Relaxed structures: Cu(111) on Ta-ended TaN(10−12) (tungsten carbide structure)

The metal film is strained to fit the substrate, and the learned potential PET-MAD placed it. DFT then relaxed the substrate's upper half and the film's two nearest planes, with the rest of the film rigid.

The substrate's slab alone (21 N and 21 Ta atoms), relaxed in r2SCAN+rVV10:
42
Lattice="-3.8998 5.2366 0 -7.8439 -2.6183 0 0 0 27.6721" pbc="T T F"
N -7.677 -1.063 5.5
N -6.362 1.555 5.5
N -5.048 4.174 5.5
Ta -7.881 0.678 6.269
Ta -1.351 0.678 6.269
Ta -6.566 3.297 6.269
N -4.537 -1 6.782
N -9.751 1.618 6.782
N -3.222 1.618 6.782
Ta -6.456 -1.676 7.394
Ta -5.141 0.942 7.394
Ta -3.826 3.561 7.394
N -8.457 -0.671 8.01
N -7.142 1.947 8.01
N -5.828 4.566 8.01
Ta -9.082 1.282 8.775
Ta -2.553 1.282 8.775
Ta -7.767 3.9 8.775
N -5.805 -0.364 9.154
N -11.02 2.255 9.154
N -4.491 2.255 9.154
Ta -7.748 -1.027 9.999
Ta -6.434 1.591 9.999
Ta -5.119 4.209 9.999
N -9.691 -0.051 10.458
N -3.162 -0.051 10.458
N -8.376 2.567 10.458
Ta -5.111 -0.712 11.258
Ta -10.326 1.906 11.258
Ta -3.797 1.906 11.258
N -7.056 0.264 11.678
N -0.527 0.264 11.678
N -5.742 2.882 11.678
Ta -9.017 -0.391 12.565
Ta -2.487 -0.391 12.565
Ta -7.702 2.228 12.565
N -4.454 0.597 12.856
N -9.669 3.216 12.856
N -3.14 3.216 12.856
Ta -6.42 -0.057 13.656
Ta -11.634 2.562 13.656
Ta -5.105 2.562 13.656

The strained film alone (40 Cu atoms), relaxed in r2SCAN+rVV10:
40
Lattice="-3.8998 5.2366 0 -7.8439 -2.6183 0 0 0 27.6721" pbc="T T F"
Cu -4.801 -1.197 15.687
Cu -7.15 -0.673 15.687
Cu -9.498 -0.15 15.687
Cu -0.879 0.112 15.687
Cu -3.228 0.636 15.687
Cu -5.576 1.159 15.687
Cu -7.925 1.683 15.687
Cu -10.274 2.207 15.687
Cu -4.003 2.992 15.687
Cu -6.352 3.516 15.687
Cu -7.392 -2.058 17.781
Cu -3.47 -0.749 17.781
Cu -5.819 -0.225 17.781
Cu -8.167 0.298 17.781
Cu -1.897 1.084 17.781
Cu -4.245 1.608 17.781
Cu -6.594 2.131 17.781
Cu -8.943 2.655 17.781
Cu -2.672 3.44 17.781
Cu -5.021 3.964 17.781
Cu -6.062 -1.61 19.876
Cu -8.411 -1.087 19.876
Cu -2.14 -0.301 19.876
Cu -4.489 0.222 19.876
Cu -6.838 0.746 19.876
Cu -9.187 1.27 19.876
Cu -2.916 2.055 19.876
Cu -5.265 2.579 19.876
Cu -7.613 3.102 19.876
Cu -3.691 4.412 19.876
Cu -4.755 -1.174 21.932
Cu -7.104 -0.65 21.932
Cu -9.452 -0.127 21.932
Cu -0.833 0.135 21.932
Cu -3.182 0.659 21.932
Cu -5.531 1.182 21.932
Cu -7.879 1.706 21.932
Cu -10.228 2.23 21.932
Cu -3.957 3.015 21.932
Cu -6.306 3.539 21.932
